Relaxed structures from a DFT study of Ag on Si's site in SiGe (F-43m)

They can include metastable forms and reference structures, such as a clean host or a free molecule. Learned potentials proposed many of the starting structures, and made any amorphous part.

A periodic cell (AgGe128Si127, charge -1, net moment 2 μB), relaxed in r2SCAN:
256
Lattice="-11.0935 11.0935 11.0935 11.0935 -11.0935 11.0935 11.0935 11.0935 -11.0935" pbc="T T T"
Si 15.251 6.926 -6.927
Si 6.94 9.702 -6.939
Si 12.481 9.701 -6.932
Ge 8.334 11.092 -5.562
Ge 13.863 5.574 -5.507
Ge 11.093 8.313 -5.546
Si 6.935 6.931 -4.163
Si 9.707 9.704 -4.163
Si 6.951 12.479 -4.184
Si 9.706 4.16 -4.148
Si 15.258 4.165 -4.148
Si 12.48 6.955 -4.132
Ge 2.772 2.775 -2.774
Ge 8.315 2.775 -2.764
Ge 13.868 2.775 -2.766
Ge 5.545 5.549 -2.773
Ge 11.091 5.552 -2.764
Ge 8.317 8.321 -2.773
Ge 5.568 11.097 -2.807
Ge 11.091 11.094 -2.773
Ge 8.312 13.866 -2.772
Ge 5.541 16.635 -2.773
Ge 2.773 19.406 -2.773
Si 4.15 1.387 -1.378
Si 9.703 1.385 -1.382
Si 15.256 1.388 -1.382
Si 1.388 4.165 -1.387
Si 6.929 4.162 -1.382
Si 12.481 4.163 -1.382
Si 4.157 6.941 -1.392
Si 9.704 6.937 -1.382
Si 6.925 9.71 -1.391
Si 4.173 12.464 -1.426
Si 9.7 12.479 -1.387
Si 6.915 15.243 -1.378
Si 4.149 18.009 -1.378
Ge 2.779 11.075 -0.11
Ge 2.767 -0.004 0.003
Ge 8.315 -0.002 0.003
Ge 13.867 -0.001 0.002
Ge 19.419 -0.003 0.004
Ge 0.006 2.777 0.004
Ge 5.54 2.776 0.003
Ge 11.092 2.774 0.002
Ge 16.644 2.775 0.003
Ge 8.317 5.549 0.003
Ge 2.771 5.556 -0.001
Ge 13.868 5.551 0.003
Ge 0.01 8.344 0
Ge 5.537 8.33 0.005
Ge 11.09 8.326 0.004
Ge 8.31 11.096 0
Ge 5.517 13.856 0.005
Ge 2.762 16.611 0.005
Ge 0.002 19.404 0
Si 9.705 -1.388 1.387
Si 15.254 -1.388 1.387
Si 1.386 1.386 1.387
Si 6.928 1.386 1.387
Si 12.48 1.387 1.387
Si 18.031 1.386 1.387
Si -1.382 4.166 1.388
Si 4.154 4.166 1.386
Si 9.705 4.161 1.387
Si 15.254 4.161 1.387
Si 1.386 6.947 1.387
Si 6.928 6.938 1.384
Si 12.479 6.938 1.387
Si -1.356 9.738 1.41
Si 4.126 9.74 1.358
Si 9.699 9.712 1.386
Ag 1.394 12.487 1.387
Si 6.918 12.48 1.387
Si -1.354 15.221 1.358
Si 4.125 15.219 1.421
Si 1.386 18.013 1.387
Si -1.382 20.793 1.386
Ge 0.005 -0.004 2.77
Ge 5.54 -0.003 2.77
Ge 11.092 -0.001 2.772
Ge 16.644 -0.002 2.771
Ge -2.768 2.776 2.771
Ge 2.767 2.777 2.77
Ge 8.315 2.775 2.771
Ge 13.867 2.774 2.772
Ge 0.002 5.556 2.774
Ge 5.539 5.556 2.772
Ge 11.091 5.551 2.771
Ge -2.764 8.329 2.769
Ge 2.763 8.346 2.77
Ge 8.31 8.327 2.773
Ge 5.518 11.106 2.772
Ge -2.748 13.857 2.77
Ge 8.31 13.864 2.775
Ge 0.012 16.612 2.772
Ge 5.537 16.631 2.769
Ge -2.767 19.404 2.773
Ge 2.77 19.404 2.775
Ge -0.015 11.078 2.878
Ge 2.783 13.879 2.89
Si 6.929 -1.389 4.156
Si 12.481 -1.39 4.156
Si -1.377 1.387 4.151
Si 4.148 1.386 4.15
Si 9.703 1.388 4.156
Si 15.256 1.386 4.156
Si -4.157 4.163 4.156
Si 1.384 4.165 4.162
Si 6.925 4.165 4.154
Si 12.478 4.163 4.156
Si -1.384 6.941 4.165
Si 4.15 6.948 4.154
Si 9.701 6.941 4.154
Si -4.152 9.71 4.165
Si 1.375 9.693 4.201
Si 6.916 9.717 4.153
Si -1.4 12.469 4.2
Si 4.179 12.499 4.207
Si 9.7 12.481 4.161
Si -4.145 15.244 4.154
Si 1.405 15.274 4.208
Si 6.926 15.251 4.166
Si -1.377 18.011 4.153
Ge 8.318 -5.548 5.547
Ge 5.545 -2.775 5.547
Ge 11.091 -2.779 5.538
Ge 16.643 -2.777 5.539
Ge 2.772 -0.002 5.547
Ge 8.314 -0.002 5.538
Ge 13.867 -0.001 5.54
Ge -0.001 2.775 5.548
Ge 5.53 2.775 5.53
Ge 11.092 2.775 5.54
Ge 16.644 2.775 5.539
Ge -2.773 5.549 5.547
Ge 2.772 5.553 5.547
Ge 8.316 5.55 5.539
Ge 13.868 5.551 5.539
Ge -5.545 8.321 5.547
Ge 5.542 8.325 5.547
Ge 11.092 8.334 5.531
Ge 8.313 11.094 5.547
Ge -5.541 13.866 5.547
Ge -2.769 16.636 5.548
Ge 0.003 8.299 5.58
Ge -2.794 11.097 5.58
Ge 2.778 11.093 5.562
Ge -0.001 13.872 5.562
Ge 5.573 13.864 5.586
Si 9.707 -6.932 6.937
Si 6.935 -4.158 6.937
Si 12.48 -4.181 6.906
Si 4.161 -1.386 6.937
Si 9.706 -1.387 6.921
Si 15.257 -1.391 6.923
Si 1.386 1.387 6.934
Si 6.912 1.387 6.907
Si 12.479 1.386 6.925
Si -1.39 4.159 6.938
Si 4.158 4.162 6.93
Si 9.702 4.164 6.923
Si 15.252 4.159 6.923
Si -4.163 6.931 6.937
Si 6.931 6.935 6.931
Si 12.479 6.951 6.909
Si -6.935 9.704 6.937
Si -1.39 9.703 6.944
Si 4.16 9.707 6.945
Si 9.704 9.708 6.93
Si 1.386 12.48 6.943
Si -6.932 15.252 6.93
Si 1.386 6.916 6.958
Si -4.178 12.48 6.957
Si 6.954 12.481 6.961
Ge 8.336 -8.319 8.338
Ge 5.55 -5.543 8.329
Ge 11.094 -5.541 8.32
Ge 2.774 -2.757 8.338
Ge 8.324 -2.769 8.319
Ge 13.863 -2.8 8.282
Ge 5.552 0.001 8.32
Ge 11.089 -0.004 8.305
Ge 2.774 2.773 8.32
Ge 8.294 2.77 8.282
Ge 13.868 2.775 8.307
Ge -0.002 5.533 8.335
Ge 5.548 5.546 8.321
Ge 11.096 5.568 8.286
Ge -2.777 8.317 8.328
Ge 2.775 8.315 8.329
Ge 8.321 8.318 8.321
Ge -5.561 11.092 8.335
Ge -0.001 11.093 8.327
Ge 5.552 11.092 8.329
Ge 11.093 11.091 8.32
Si 9.718 -9.708 9.717
Si 6.94 -6.929 9.714
Si 4.164 -4.153 9.714
Si 9.715 -4.146 9.713
Si 1.385 -1.375 9.717
Si 6.947 -1.378 9.713
Si 12.494 -1.408 9.659
Si 4.165 1.388 9.706
Si 9.686 1.4 9.66
Si 1.387 4.15 9.716
Si 6.94 4.157 9.702
Si 12.464 4.173 9.667
Si -1.393 6.926 9.713
Si 4.162 6.929 9.711
Si 9.709 6.926 9.702
Si -4.168 9.701 9.713
Si 1.385 9.704 9.712
Si 6.937 9.704 9.712
Si 12.478 9.701 9.706
Ge 11.074 2.78 10.983
Ge 8.326 -5.538 11.095
Ge 5.555 -2.767 11.095
Ge 2.777 0.007 11.098
Ge 8.344 0.011 11.094
Ge -0.005 2.768 11.097
Ge 5.555 2.771 11.093
Ge -2.784 5.539 11.095
Ge 2.775 5.541 11.097
Ge 8.329 5.537 11.098
Ge -5.555 8.31 11.095
Ge -0.003 8.315 11.096
Ge 5.549 8.318 11.097
Si 6.937 -4.156 12.483
Si 4.166 -1.382 12.481
Si 1.386 1.387 12.48
Si 6.946 1.387 12.48
Si -1.394 4.155 12.481
Si 4.166 4.155 12.48
Si -4.165 6.929 12.484
Si 1.386 6.928 12.48
Si 6.937 6.929 12.477
Si -6.939 9.7 12.481
Ge 5.549 -5.544 13.864
Ge 2.775 -2.768 13.864
Ge -0.005 0.006 13.864
Ge 5.555 0.003 13.868
Ge 2.777 2.767 13.864
Ge -0.004 5.541 13.864
Ge 5.555 5.54 13.866
Ge -2.776 8.318 13.864
Ge 2.775 8.315 13.865
Si 4.162 -4.156 15.25
Si 1.387 -1.377 15.245
Si 1.385 4.149 15.244
Si -1.39 6.929 15.249
Si 4.164 6.926 15.248
Si 4.165 1.385 15.255
Ge 2.775 0 16.641
Ge -0.003 2.772 16.641
Ge 2.774 5.531 16.623
Si 1.386 1.386 18.027

A periodic cell (AgGe128Si127, charge -1), relaxed in r2SCAN:
256
Lattice="-11.0935 11.0935 11.0935 11.0935 -11.0935 11.0935 11.0935 11.0935 -11.0935" pbc="T T T"
Si 6.946 9.696 -6.943
Si 12.48 9.691 -6.94
Ge 11.096 8.297 -5.558
Ge 8.351 11.088 -5.579
Ge 5.556 13.869 -5.557
Si 4.153 4.167 -4.154
Si 9.704 4.157 -4.151
Si 6.935 6.932 -4.163
Si 12.483 6.924 -4.157
Si 4.17 9.709 -4.17
Si 9.715 9.696 -4.174
Si 6.978 12.481 -4.206
Si 15.264 4.157 -4.15
Ge 2.767 2.78 -2.764
Ge 8.308 2.775 -2.764
Ge 13.87 2.771 -2.768
Ge 11.092 5.544 -2.768
Ge 5.541 5.558 -2.769
Ge 8.327 8.317 -2.778
Ge 13.863 8.317 -2.774
Ge 5.61 11.093 -2.838
Ge 11.095 11.089 -2.784
Ge 5.546 16.631 -2.774
Ge 2.769 19.39 -2.762
Si 4.246 12.478 -1.473
Si 4.139 1.388 -1.367
Si 9.697 1.385 -1.382
Si 15.261 1.388 -1.382
Si 1.387 4.175 -1.38
Si 6.926 4.167 -1.381
Si 12.479 4.156 -1.384
Si 9.708 6.933 -1.385
Si 15.251 6.933 -1.384
Si 4.158 6.957 -1.385
Si 6.943 9.709 -1.397
Si 1.415 9.764 -1.382
Si 4.143 17.986 -1.371
Si 1.384 20.784 -1.381
Ge 2.868 11.178 -0.1
Ge 2.763 -0.009 0.009
Ge 8.309 -0.004 0.003
Ge 13.869 0.001 0.001
Ge 19.422 -0.007 0.005
Ge 0.009 2.782 0.009
Ge 5.537 2.78 0.005
Ge 11.089 2.771 0.001
Ge 16.649 2.777 0.003
Ge 13.865 5.544 0.001
Ge 2.77 5.571 0.003
Ge 8.318 5.55 0.002
Ge 5.548 8.341 0.005
Ge 11.094 8.321 0
Ge 0.013 8.385 0.015
Ge 8.325 11.095 -0.004
Ge 5.557 13.862 -0.009
Ge 2.758 16.574 0.016
Ge 0.002 19.389 0.003
Si 9.704 -1.387 1.386
Si 15.255 -1.387 1.387
Si 1.386 1.386 1.386
Si 6.923 1.386 1.386
Si 12.479 1.386 1.386
Si 18.035 1.386 1.386
Si -1.381 4.175 1.388
Si 4.152 4.175 1.385
Si 9.703 4.16 1.386
Si 15.254 4.159 1.386
Si 6.934 6.944 1.383
Si 12.479 6.933 1.386
Si 1.386 6.969 1.386
Si 9.709 9.709 1.386
Si -1.383 9.763 1.416
Si 4.151 9.766 1.357
Ag 1.385 12.481 1.386
Si 6.94 12.48 1.387
Si 4.154 15.196 1.418
Si 1.386 17.991 1.387
Si -1.381 20.784 1.385
Ge 13.865 -2.772 2.772
Ge 0.009 -0.009 2.763
Ge 5.537 -0.007 2.768
Ge 11.09 0.002 2.772
Ge 16.649 -0.005 2.77
Ge -2.765 2.78 2.768
Ge 2.763 2.782 2.764
Ge 8.309 2.777 2.77
Ge 13.869 2.771 2.772
Ge 11.093 5.545 2.772
Ge 0.002 5.571 2.77
Ge 5.534 5.57 2.77
Ge 8.324 8.322 2.774
Ge 2.757 8.386 2.758
Ge 5.557 11.099 2.783
Ge 0.015 16.574 2.759
Ge 5.55 16.62 2.769
Ge -2.763 19.39 2.77
Ge 2.77 19.389 2.771
Ge -0.101 11.177 2.869
Ge 2.871 13.784 2.871
Si -1.367 1.388 4.139
Si 4.139 1.385 4.14
Si 4.143 6.974 4.144
Si -1.372 17.986 4.144
Si 6.926 -1.394 4.154
Si 12.48 -1.384 4.157
Si 9.698 1.388 4.155
Si 15.261 1.384 4.155
Si -4.155 4.167 4.154
Si 1.385 4.175 4.153
Si 6.918 4.171 4.151
Si 12.479 4.157 4.157
Si 9.707 6.933 4.157
Si 15.25 6.933 4.158
Si -1.386 6.957 4.158
Si -4.171 9.709 4.171
Si 6.941 9.71 4.161
Si 1.356 9.766 4.152
Si -1.474 12.478 4.246
Si 4.245 12.484 4.246
Si 1.417 15.196 4.155
Si 4.158 18.002 4.159
Ge 13.863 -5.544 5.547
Ge 5.541 -2.785 5.542
Ge 11.092 -2.772 5.541
Ge 16.644 -2.776 5.539
Ge 2.767 -0.007 5.537
Ge 8.308 -0.002 5.536
Ge 13.87 0.002 5.541
Ge 0.004 2.78 5.537
Ge 5.514 2.778 5.515
Ge 11.088 2.771 5.541
Ge 8.315 5.549 5.539
Ge 13.867 5.544 5.541
Ge -2.77 5.558 5.542
Ge 2.769 5.57 5.535
Ge 0.004 8.341 5.549
Ge 5.546 8.329 5.547
Ge 11.095 8.316 5.548
Ge -2.775 16.631 5.546
Ge 8.327 -5.544 5.551
Ge -2.839 11.093 5.611
Ge 2.782 11.099 5.557
Ge 8.329 11.091 5.557
Ge -5.558 13.869 5.557
Ge -0.01 13.862 5.558
Ge 5.611 13.866 5.611
Ge 2.768 16.62 5.551
Si 9.715 -6.923 6.947
Si 6.935 -4.159 6.936
Si 12.483 -4.151 6.931
Si 4.153 -1.394 6.926
Si 9.704 -1.384 6.923
Si 1.386 1.386 6.924
Si 6.887 1.385 6.888
Si 12.479 1.386 6.926
Si -1.382 4.167 6.927
Si 4.15 4.171 6.919
Si 9.695 4.157 6.923
Si 15.254 4.157 6.924
Si -4.164 6.932 6.936
Si 1.382 6.943 6.935
Si 6.93 6.934 6.93
Si 12.476 6.922 6.932
Si -6.944 9.696 6.947
Si -1.398 9.71 6.943
Si 4.16 9.71 6.942
Si 9.712 9.699 6.94
Si 1.386 12.48 6.941
Si -4.207 12.481 6.979
Si 6.979 12.478 6.979
Ge 5.55 -5.545 8.328
Ge 11.096 -5.524 8.331
Ge 8.319 -2.765 8.32
Ge 13.861 -2.754 8.316
Ge 5.535 -0.003 8.309
Ge 11.083 0.004 8.308
Ge -2.765 2.775 8.309
Ge 2.769 2.777 8.31
Ge 8.255 2.773 8.256
Ge 13.876 2.767 8.308
Ge 5.538 5.549 8.315
Ge 11.097 5.525 8.318
Ge 0.001 5.55 8.319
Ge -2.779 8.317 8.328
Ge 2.773 8.322 8.325
Ge 8.324 8.308 8.325
Ge -0.005 11.095 8.326
Ge 5.556 11.091 8.33
Ge 11.097 11.087 8.329
Ge 8.351 -8.315 8.352
Ge -5.58 11.088 8.352
Si 9.619 1.387 9.62
Si 9.726 -9.708 9.727
Si 6.946 -6.923 9.716
Si 9.722 -4.12 9.723
Si 1.386 -1.387 9.705
Si 6.922 -1.385 9.705
Si -1.383 1.384 9.698
Si 4.154 1.388 9.698
Si 12.451 4.101 9.714
Si -4.152 4.157 9.705
Si 1.386 4.16 9.704
Si 6.923 4.157 9.696
Si -1.386 6.933 9.709
Si 4.157 6.933 9.708
Si 9.708 6.909 9.708
Si -4.175 9.696 9.716
Si 1.385 9.709 9.709
Si 6.939 9.699 9.712
Ge 10.993 2.688 10.994
Ge 8.33 -5.524 11.097
Ge 5.54 -2.772 11.093
Ge 2.771 0.002 11.09
Ge 8.306 0.004 11.084
Ge 0 2.771 11.09
Ge 5.54 2.771 11.089
Ge -2.769 5.544 11.092
Ge 2.771 5.545 11.094
Ge 8.317 5.525 11.098
Ge -5.559 8.297 11.097
Ge 0 8.322 11.094
Ge 5.547 8.316 11.096
Si 6.929 -4.151 12.483
Si 4.156 -1.384 12.48
Si 1.386 1.386 12.48
Si 6.924 1.386 12.48
Si 9.713 4.1 12.452
Si -1.385 4.157 12.48
Si 4.156 4.157 12.479
Si -4.158 6.924 12.483
Si 1.386 6.933 12.48
Si 6.931 6.922 12.477
Si -6.941 9.691 12.481
Ge 5.546 -5.544 13.864
Ge 2.771 -2.772 13.866
Ge 8.315 -2.754 13.862
Ge 0 0.001 13.87
Ge 5.54 0.002 13.871
Ge -2.768 2.771 13.871
Ge 2.771 2.771 13.869
Ge 8.307 2.767 13.877
Ge 0 5.545 13.866
Ge 5.54 5.544 13.867
Ge -2.774 8.317 13.864
Si 1.386 -1.387 15.256
Si -1.383 1.388 15.262
Si 4.154 1.384 15.262
Si -4.151 4.157 15.264
Si 1.386 4.159 15.255
Si 6.923 4.157 15.255
Si -1.385 6.933 15.252
Si 4.157 6.933 15.251
Ge 5.538 -2.776 16.644
Ge 2.769 -0.005 16.65
Ge 0.002 2.777 16.65
Si 1.386 1.386 18.036

A periodic cell (AgGe128Si127, charge -1, net moment 2 μB), relaxed in HSE06:
256
Lattice="-11.1025 11.1025 11.1025 11.1025 -11.1025 11.1025 11.1025 11.1025 -11.1025" pbc="T T T"
Ge 11.104 11.097 -8.328
Si 15.268 6.934 -6.936
Si 6.944 9.709 -6.941
Si 12.489 9.706 -6.941
Ge 5.551 8.328 -5.551
Ge 11.101 8.315 -5.557
Ge 8.332 11.101 -5.557
Ge 13.875 5.561 -5.536
Ge 5.55 13.88 -5.549
Si 4.164 4.165 -4.163
Si 15.274 4.167 -4.158
Si 6.941 6.937 -4.166
Si 12.493 6.948 -4.151
Si 4.163 9.718 -4.162
Si 9.716 9.709 -4.169
Si 6.947 12.491 -4.172
Si 4.156 15.26 -4.157
Ge 2.775 2.777 -2.774
Ge 8.327 2.778 -2.777
Ge 13.881 2.777 -2.776
Ge 5.55 5.556 -2.774
Ge 11.102 5.552 -2.777
Ge 8.326 8.328 -2.776
Ge 5.559 11.109 -2.783
Ge 11.101 11.1 -2.779
Ge 5.547 16.649 -2.771
Ge 2.775 19.417 -2.77
Si 4.158 1.387 -1.383
Si 9.711 1.387 -1.388
Si 15.267 1.389 -1.387
Si 1.389 4.167 -1.386
Si 6.939 4.165 -1.388
Si 12.49 4.163 -1.389
Si 4.162 6.949 -1.387
Si 9.715 6.938 -1.388
Si 6.937 9.718 -1.388
Si 4.167 12.494 -1.392
Si 9.713 12.489 -1.39
Si 6.932 15.261 -1.381
Si 4.148 18.015 -1.373
Si 1.388 20.809 -1.385
Ge 13.875 0.004 0
Ge 19.433 -0.004 0.005
Ge 0.007 2.779 0.008
Ge 5.549 2.777 0
Ge 11.102 2.774 -0.001
Ge 16.656 2.775 0.002
Ge 8.332 5.546 0
Ge 2.775 5.559 0
Ge 13.876 5.55 0
Ge 0 8.338 0
Ge 5.563 8.322 0.007
Ge 11.102 8.328 0
Ge 2.825 11.05 -0.048
Ge 8.325 11.105 0.001
Ge 5.54 13.882 0.015
Ge 2.761 16.61 0.014
Ge 0.001 19.418 0.001
Si 9.719 -1.382 1.388
Si 15.26 -1.382 1.389
Si 1.387 1.385 1.388
Si 6.936 1.387 1.387
Si 12.49 1.39 1.388
Si 18.044 1.387 1.389
Si -1.387 4.168 1.39
Si 4.161 4.167 1.386
Si 9.717 4.16 1.389
Si 15.263 4.16 1.388
Si 1.387 6.949 1.388
Si 6.949 6.933 1.388
Si 12.49 6.939 1.388
Si 4.176 9.717 1.391
Si 9.714 9.716 1.387
Si 6.937 12.491 1.391
Ag 1.387 12.555 1.387
Si 4.164 15.254 1.434
Si 1.387 18.024 1.388
Si -1.386 20.809 1.388
Ge 8.334 -2.768 2.774
Ge 13.877 -2.775 2.776
Ge 5.546 -0.004 2.772
Ge 11.104 0.004 2.777
Ge 16.656 -0.002 2.777
Ge -2.775 2.777 2.776
Ge 2.767 2.779 2.768
Ge 8.324 2.775 2.775
Ge 13.878 2.774 2.777
Ge 16.648 5.547 2.776
Ge -0.001 5.559 2.776
Ge 5.549 5.555 2.774
Ge 11.103 5.55 2.776
Ge 2.775 8.337 2.776
Ge 8.329 8.328 2.777
Ge -0.049 11.051 2.826
Ge 5.552 11.112 2.791
Ge 0.013 16.61 2.762
Ge -2.771 19.417 2.776
Ge 2.774 19.418 2.775
Ge 2.865 13.853 2.867
Si 4.146 1.385 4.147
Si -1.374 18.015 4.149
Si 9.717 -4.161 4.163
Si 15.266 -4.164 4.163
Si 6.938 -1.389 4.161
Si 12.491 -1.386 4.164
Si -1.384 1.387 4.159
Si 9.713 1.389 4.164
Si 15.268 1.387 4.164
Si -4.164 4.165 4.165
Si 1.385 4.167 4.162
Si 6.933 4.165 4.159
Si 12.49 4.163 4.165
Si -1.387 6.949 4.163
Si 4.161 6.945 4.162
Si 9.715 6.941 4.161
Si -4.163 9.718 4.164
Si 1.391 9.717 4.176
Si 6.942 9.717 4.164
Si -1.393 12.495 4.168
Si 4.23 12.514 4.231
Si -4.158 15.261 4.157
Si 1.433 15.254 4.165
Ge 11.101 -2.774 5.549
Ge 2.771 -0.004 5.547
Ge 8.32 0 5.547
Ge 5.524 2.777 5.525
Ge 8.324 5.554 5.545
Ge 11.104 8.335 5.543
Ge 0.014 13.882 5.541
Ge -2.772 16.649 5.548
Ge 8.332 -5.549 5.554
Ge 5.55 -2.776 5.551
Ge 13.877 0.003 5.553
Ge -0.001 2.777 5.55
Ge 11.099 2.777 5.553
Ge -2.775 5.556 5.55
Ge 2.773 5.555 5.55
Ge 13.878 5.551 5.553
Ge -5.551 8.328 5.552
Ge 0.006 8.322 5.564
Ge 5.551 8.331 5.552
Ge -2.784 11.109 5.56
Ge 2.79 11.112 5.553
Ge 8.331 11.103 5.557
Ge -5.55 13.88 5.551
Ge 5.606 13.879 5.607
Si 9.719 -6.937 6.945
Si 6.94 -4.162 6.941
Si 12.49 -4.169 6.929
Si 4.16 -1.388 6.939
Si 9.714 -1.385 6.936
Si 1.386 1.387 6.937
Si 6.9 1.389 6.901
Si 12.487 1.389 6.941
Si -1.389 4.165 6.94
Si 4.158 4.165 6.934
Si 9.706 4.168 6.935
Si -4.167 6.937 6.942
Si 1.387 6.933 6.949
Si 6.937 6.941 6.938
Si 12.486 6.948 6.927
Si -6.942 9.709 6.945
Si -1.389 9.718 6.938
Si 4.163 9.717 6.943
Si 9.717 9.714 6.94
Si -4.173 12.491 6.948
Si 1.39 12.491 6.938
Si -1.382 15.261 6.933
Si 6.977 12.491 6.978
Ge 5.553 -5.549 8.333
Ge 11.104 -5.547 8.329
Ge 2.773 -2.768 8.335
Ge 8.326 -2.772 8.327
Ge 13.871 -2.78 8.315
Ge 5.546 0 8.321
Ge 11.087 0.01 8.326
Ge -2.778 2.778 8.328
Ge 2.774 2.775 8.325
Ge 8.27 2.777 8.271
Ge 13.862 2.78 8.338
Ge -0.001 5.547 8.333
Ge 5.544 5.554 8.325
Ge 11.104 5.562 8.312
Ge -2.777 8.327 8.327
Ge 2.776 8.328 8.33
Ge 8.327 8.327 8.328
Ge -5.558 11.101 8.333
Ge 0 11.105 8.326
Ge 5.556 11.103 8.332
Ge 8.353 -8.326 8.354
Si 9.647 1.413 9.648
Si 9.731 -9.717 9.732
Si 6.944 -6.937 9.72
Si 4.162 -4.161 9.718
Si 9.716 -4.157 9.717
Si 1.387 -1.382 9.72
Si 6.935 -1.385 9.715
Si 12.487 -1.384 9.703
Si 4.163 1.389 9.713
Si 1.387 4.16 9.718
Si 6.934 4.168 9.707
Si 12.443 4.152 9.713
Si -1.389 6.938 9.716
Si 4.16 6.941 9.716
Si 9.711 6.934 9.712
Si -4.17 9.709 9.717
Si 1.386 9.716 9.715
Si 6.939 9.714 9.718
Ge 11.01 2.752 11.012
Ge 8.328 -5.547 11.105
Ge 5.548 -2.774 11.102
Ge 2.776 0.004 11.105
Ge 8.325 0.011 11.087
Ge -0.002 2.774 11.103
Ge 5.552 2.778 11.1
Ge -2.778 5.551 11.103
Ge 2.775 5.55 11.104
Ge 8.31 5.562 11.105
Ge -5.558 8.314 11.102
Ge -0.001 8.328 11.103
Ge 5.542 8.335 11.105
Ge -8.329 11.097 11.105
Ge -2.78 11.1 11.102
Si 9.712 4.153 12.444
Si 6.929 -4.169 12.491
Si 4.163 -1.386 12.492
Si 9.703 -1.384 12.487
Si 1.387 1.39 12.491
Si 6.94 1.389 12.488
Si -1.39 4.163 12.49
Si 4.164 4.163 12.491
Si -4.153 6.948 12.494
Si 1.387 6.939 12.491
Si 6.926 6.949 12.487
Si -6.942 9.706 12.49
Ge 2.775 -2.775 13.878
Ge 8.315 -2.779 13.872
Ge -0.001 0.004 13.876
Ge 5.552 0.003 13.878
Ge -2.777 2.777 13.881
Ge 2.776 2.774 13.878
Ge 8.337 2.78 13.863
Ge -5.537 5.561 13.876
Ge -0.001 5.55 13.877
Ge 5.552 5.552 13.879
Si 4.162 -4.164 15.267
Si 1.388 -1.382 15.261
Si -1.388 1.389 15.268
Si 4.164 1.387 15.269
Si -4.16 4.167 15.274
Si 1.387 4.16 15.263
Ge 2.775 5.547 16.648
Ge 2.776 -0.002 16.657
Ge 0.001 2.775 16.656
Si 1.388 1.387 18.045
Ge 0.004 -0.004 19.434
